Relaxed crystal structures

Hf4Ni3As8 (P-4m2), relaxed in r2SCAN:
{"group": "P-4m2", "cell": {"a": 3.806, "c": 17.314}, "sites": [["Hf", "2g", 0, 0.5, 0.1328], ["Hf", "2g", 0, 0.5, 0.6231], ["Ni", "1a", 0, 0, 0], ["Ni", "1b", 0.5, 0.5, 0], ["Ni", "1c", 0.5, 0.5, 0.5], ["As", "2e", 0, 0, 0.2549], ["As", "2f", 0.5, 0.5, 0.2552], ["As", "2g", 0, 0.5, 0.4282], ["As", "2g", 0, 0.5, 0.918]]}

Hf3Ni4As4 (Pm), relaxed in r2SCAN:
{"group": "Pm", "cell": {"a": 6.382, "b": 3.789, "c": 7.182, "beta": 90.08}, "sites": [["Hf", "1a", 0, 0, 0], ["Hf", "1a", 0.491, 0, 0.1343], ["Hf", "1b", 0.5443, 0.5, 0.5119], ["Ni", "1a", 0.4032, 0, 0.7605], ["Ni", "1a", 0.877, 0, 0.378], ["Ni", "1b", 0.1729, 0.5, 0.2605], ["Ni", "1b", 0.6562, 0.5, 0.8818], ["As", "1a", 0.2467, 0, 0.4523], ["As", "1a", 0.7853, 0, 0.6952], ["As", "1b", 0.2774, 0.5, 0.9221], ["As", "1b", 0.7887, 0.5, 0.1989]]}

Hf3Ni4As4 (Immm), relaxed in r2SCAN:
{"group": "Immm", "cell": {"a": 12.639, "b": 6.942, "c": 3.738}, "sites": [["Hf", "2d", 0.5, 0, 0.5], ["Hf", "4e", 0.1208, 0, 0], ["Ni", "8n", 0.3209, 0.1981, 0], ["As", "4f", 0.2182, 0.5, 0], ["As", "4h", 0, 0.2172, 0.5]]}

ThNi2B2 (C2/c), no spin, relaxed in r2SCAN:
{"group": "C2/c", "cell": {"a": 8.588, "b": 5.467, "c": 6.82, "beta": 126.62}, "sites": [["Th", "4e", 0, 0.3777, 0.25], ["Ni", "8f", 0.8789, 0.0985, 0.8049], ["B", "8f", 0.1719, 0.1787, 0.0275]]}
